Relaxed structures: P21/c NdS2(100) on F-43m InP(100)

2 cells of NdS2(100) on 4 of InP(100), with [010] along [01-1]; the film is strained by +3.6% and +3.1% in the plane and −2.2% along its normal. The learned potential PET-MAD placed the film on the substrate, for up to three pairs of terminations. DFT then relaxed up to 6 Å on each side of the interface, with the rest of the substrate held and the rest of the film rigid, and the same atoms of each slab alone.

The interface (32 In, 24 Nd, 32 P and 48 S atoms), relaxed in r2SCAN+rVV10:
136
Lattice="0 8.3241 0 -8.3241 0 0 0 0 60.48" pbc="T T F"
In -0.001 0.005 7.558
In -4.163 4.167 7.558
P -4.161 1.784 7.763
P 0.001 2.387 7.766
P -8.323 5.946 7.763
P -4.161 6.549 7.766
In -6.242 2.08 9.318
In -2.084 2.08 9.319
In -6.247 6.242 9.319
In -2.08 6.242 9.318
P -6.236 4.16 10.807
P -2.088 4.161 10.807
P -6.25 8.323 10.807
P -2.074 8.322 10.807
In -4.162 0 12.27
In 0 0 12.27
In -4.162 4.162 12.27
In 0 4.162 12.27
P -4.162 2.081 13.742
P 0 2.081 13.742
P -4.162 6.243 13.742
P 0 6.243 13.742
In -6.243 2.081 15.213
In -2.081 2.081 15.213
In -6.243 6.243 15.213
In -2.081 6.243 15.213
P -6.243 0 16.685
P -2.081 0 16.685
P -6.243 4.162 16.685
P -2.081 4.162 16.685
In -4.162 0 18.156
In 0 0 18.156
In -4.162 4.162 18.156
In 0 4.162 18.156
P -4.162 2.081 19.628
P 0 2.081 19.628
P -4.162 6.243 19.628
P 0 6.243 19.628
In -6.243 2.081 21.099
In -2.081 2.081 21.099
In -6.243 6.243 21.099
In -2.081 6.243 21.099
P -6.243 0 22.571
P -2.081 0 22.571
P -6.243 4.162 22.571
P -2.081 4.162 22.571
In -4.162 0 24.042
In 0 0 24.042
In -4.162 4.162 24.042
In 0 4.162 24.042
P -4.162 2.063 25.519
P 0 2.099 25.519
P -0.004 6.229 25.521
P -4.166 6.257 25.521
In -6.242 2.088 27.017
In -2.08 2.075 27.017
In -2.087 6.229 27.021
In -6.249 6.259 27.021
P -6.576 0.023 28.526
P -2.414 4.141 28.526
P -5.914 4.178 28.52
P -1.752 8.309 28.52
In -4.163 0.006 28.923
In -0.001 4.157 28.924
S -4.132 2.01 30.872
S -8.293 2.155 30.874
S -0.067 5.989 30.917
S -4.229 6.5 30.916
Nd -6.214 0.298 31.65
Nd -2.053 3.869 31.65
Nd -6.145 4.422 31.619
Nd -1.983 8.068 31.62
S -2.199 1.626 33.795
S -6.36 2.541 33.796
S -3.976 4.575 33.82
S -2.228 5.806 33.763
S -6.389 6.685 33.764
S -8.137 7.916 33.822
S -3.952 0.414 33.879
S -8.113 3.753 33.882
Nd -8.307 1.878 36.021
Nd -4.153 2.285 36.02
Nd -8.307 6.04 36.021
Nd -4.153 6.447 36.02
S -6.159 0.088 36.718
S -2 4.088 36.714
S -6.159 4.25 36.718
S -2 8.25 36.714
S -8.279 2.001 38.862
S -4.106 2.163 38.861
S -8.279 6.163 38.862
S -4.106 6.324 38.861
Nd -6.128 0.216 39.555
Nd -1.958 3.972 39.551
Nd -6.128 4.378 39.555
Nd -1.958 8.134 39.551
S -2.208 1.682 41.726
S -6.355 2.517 41.72
S -2.208 5.844 41.726
S -6.355 6.679 41.72
S -3.908 0.406 41.772
S -8.082 3.735 41.774
S -3.908 4.568 41.772
S -8.082 7.897 41.774
Nd -8.309 1.878 43.941
Nd -4.156 2.285 43.94
Nd -8.309 6.04 43.941
Nd -4.156 6.447 43.94
S -6.162 0.088 44.638
S -2.002 4.088 44.633
S -6.162 4.25 44.638
S -2.002 8.25 44.633
S -8.282 2.001 46.781
S -4.108 2.163 46.78
S -8.282 6.163 46.781
S -4.108 6.324 46.78
Nd -6.131 0.216 47.475
Nd -1.96 3.972 47.47
Nd -6.131 4.378 47.475
Nd -1.96 8.134 47.47
S -2.149 1.667 49.71
S -6.316 2.505 49.707
S -2.149 5.829 49.71
S -6.316 6.667 49.707
S -3.886 0.46 49.764
S -8.049 3.714 49.765
S -3.886 4.622 49.764
S -8.049 7.876 49.765
Nd -8.273 1.765 51.936
Nd -4.112 2.415 51.932
Nd -8.273 5.928 51.936
Nd -4.112 6.577 51.932
S -5.991 0.238 52.755
S -1.827 3.932 52.757
S -5.991 4.4 52.755
S -1.827 8.094 52.757

The strained slab of P21/c NdS2(100) alone (24 Nd and 48 S atoms), relaxed in r2SCAN+rVV10:
72
Lattice="0 8.3241 0 -8.3241 0 0 0 0 35.84" pbc="T T F"
S -0.208 1.671 6.968
S -4.371 2.502 6.967
S -0.208 5.833 6.968
S -4.371 6.664 6.968
Nd -6.088 0.483 7.85
Nd -1.926 3.69 7.851
Nd -6.088 4.645 7.85
Nd -1.926 7.852 7.851
S -3.973 0.402 10.029
S -2.205 1.58 9.955
S -6.366 2.594 9.957
S -8.135 3.771 10.031
S -3.973 4.564 10.029
S -2.205 5.742 9.955
S -6.366 6.756 9.957
S -8.135 7.933 10.031
Nd -8.32 1.881 12.192
Nd -4.167 2.289 12.191
Nd -8.32 6.043 12.192
Nd -4.167 6.451 12.191
S -6.173 0.092 12.889
S -2.013 4.091 12.884
S -6.173 4.254 12.889
S -2.013 8.253 12.884
S -8.293 2.004 15.032
S -4.119 2.166 15.031
S -8.293 6.166 15.032
S -4.119 6.328 15.031
Nd -6.142 0.219 15.726
Nd -1.971 3.975 15.722
Nd -6.142 4.381 15.726
Nd -1.971 8.137 15.722
S -3.921 0.409 17.942
S -2.222 1.685 17.896
S -6.368 2.521 17.891
S -8.096 3.738 17.945
S -3.921 4.571 17.942
S -2.222 5.847 17.896
S -6.368 6.683 17.891
S -8.096 7.9 17.945
Nd -8.323 1.881 20.112
Nd -4.169 2.289 20.111
Nd -8.323 6.043 20.112
Nd -4.169 6.451 20.111
S -6.175 0.092 20.808
S -2.016 4.091 20.804
S -6.175 4.254 20.808
S -2.016 8.253 20.804
S -8.295 2.004 22.952
S -4.122 2.166 22.951
S -8.295 6.166 22.952
S -4.122 6.328 22.951
Nd -6.144 0.219 23.646
Nd -1.974 3.975 23.641
Nd -6.144 4.381 23.646
Nd -1.974 8.137 23.641
S -3.899 0.463 25.935
S -2.163 1.671 25.881
S -6.329 2.508 25.877
S -8.062 3.718 25.936
S -3.899 4.625 25.935
S -2.163 5.833 25.881
S -6.329 6.67 25.877
S -8.062 7.88 25.936
Nd -8.287 1.769 28.107
Nd -4.126 2.419 28.103
Nd -8.287 5.931 28.107
Nd -4.126 6.581 28.103
S -6.005 0.241 28.926
S -1.841 3.935 28.927
S -6.005 4.403 28.926
S -1.841 8.098 28.927

The interface (32 In, 24 Nd, 32 P and 48 S atoms), relaxed in r2SCAN+rVV10:
136
Lattice="0 8.3241 0 -8.3241 0 0 0 0 60.48" pbc="T T F"
P -4.158 2.026 6.628
P -8.32 6.188 6.628
In -5.768 2.087 8.45
In -2.56 2.091 8.46
In -1.606 6.25 8.45
In -6.722 6.253 8.46
P -6.248 0.008 9.862
P -2.081 0.005 9.858
P -6.243 4.167 9.858
P -2.086 4.17 9.862
In -0.003 0.025 11.357
In -0.002 4.137 11.353
In -4.165 4.187 11.357
In -4.164 8.3 11.353
P -4.162 2.081 12.821
P 0 2.081 12.821
P -4.162 6.243 12.821
P 0 6.243 12.821
In -6.243 2.081 14.293
In -2.081 2.081 14.293
In -6.243 6.243 14.293
In -2.081 6.243 14.293
P -6.243 0 15.764
P -2.081 0 15.764
P -6.243 4.162 15.764
P -2.081 4.162 15.764
In -4.162 0 17.236
In 0 0 17.236
In -4.162 4.162 17.236
In 0 4.162 17.236
P -4.162 2.081 18.707
P 0 2.081 18.707
P -4.162 6.243 18.707
P 0 6.243 18.707
In -6.243 2.081 20.179
In -2.081 2.081 20.179
In -6.243 6.243 20.179
In -2.081 6.243 20.179
P -6.243 0 21.65
P -2.081 0 21.65
P -6.243 4.162 21.65
P -2.081 4.162 21.65
In -4.162 0 23.122
In 0 0 23.122
In -4.162 4.162 23.122
In 0 4.162 23.122
P -4.162 2.081 24.593
P 0 2.081 24.593
P -4.162 6.243 24.593
P 0 6.243 24.593
In -2.065 2.031 26.064
In -6.252 2.116 26.089
In -6.229 6.221 26.082
In -2.093 6.25 26.058
P -6.192 0.016 27.504
P -1.834 4.129 27.524
P -2.186 8.319 27.556
P -6.421 4.159 27.686
In -4.093 4.451 28.477
In -8.323 8.035 28.874
In -0.105 5.217 29.25
In -4.244 8.237 29.152
P -0.048 1.744 30.335
P -3.563 6.046 30.31
S -4.303 1.168 31.403
S -0.328 4.759 31.737
S -4.839 5.278 31.848
S -0.412 0.695 32.183
Nd -6.549 2.706 32.52
Nd -2.247 2.806 32.708
Nd -7.113 6.797 32.974
Nd -2.773 7.242 33.013
S -4.314 3.319 34.531
S -6.292 0.667 34.735
S -0.049 2.943 34.749
S -2.892 4.863 34.676
S -2.369 1.032 34.828
S -6.984 4.515 34.773
S -0.734 6.832 34.818
S -5.01 7.232 34.764
Nd -4.412 0.787 36.926
Nd -0.25 0.787 36.926
Nd -4.82 4.957 36.925
Nd -0.658 4.957 36.925
S -6.622 2.804 37.618
S -2.46 2.804 37.618
S -6.785 6.963 37.623
S -2.623 6.963 37.623
S -4.535 0.759 39.766
S -0.373 0.759 39.766
S -4.697 4.91 39.765
S -0.535 4.91 39.765
Nd -6.507 2.762 40.456
Nd -2.345 2.762 40.456
Nd -6.913 6.932 40.46
Nd -2.751 6.932 40.46
S -4.217 3.012 42.63
S -0.055 3.012 42.63
S -5.052 7.159 42.625
S -0.89 7.159 42.625
S -6.269 0.562 42.679
S -2.107 0.562 42.679
S -7.103 4.712 42.677
S -2.941 4.712 42.677
Nd -4.412 0.789 44.846
Nd -0.25 0.789 44.846
Nd -4.82 4.96 44.845
Nd -0.658 4.96 44.845
S -6.622 2.806 45.538
S -2.46 2.806 45.538
S -6.785 6.966 45.543
S -2.623 6.966 45.543
S -4.535 0.762 47.686
S -0.373 0.762 47.686
S -4.697 4.912 47.685
S -0.535 4.912 47.685
Nd -6.507 2.764 48.375
Nd -2.345 2.764 48.375
Nd -6.913 6.935 48.38
Nd -2.751 6.935 48.38
S -4.202 2.953 50.615
S -0.04 2.953 50.615
S -5.04 7.12 50.612
S -0.878 7.12 50.612
S -6.249 0.529 50.67
S -2.087 0.529 50.67
S -7.157 4.69 50.669
S -2.995 4.69 50.669
Nd -4.3 0.753 52.841
Nd -0.138 0.753 52.841
Nd -4.95 4.917 52.837
Nd -0.788 4.917 52.837
S -6.467 2.631 53.662
S -2.305 2.631 53.662
S -6.935 6.795 53.66
S -2.773 6.795 53.66
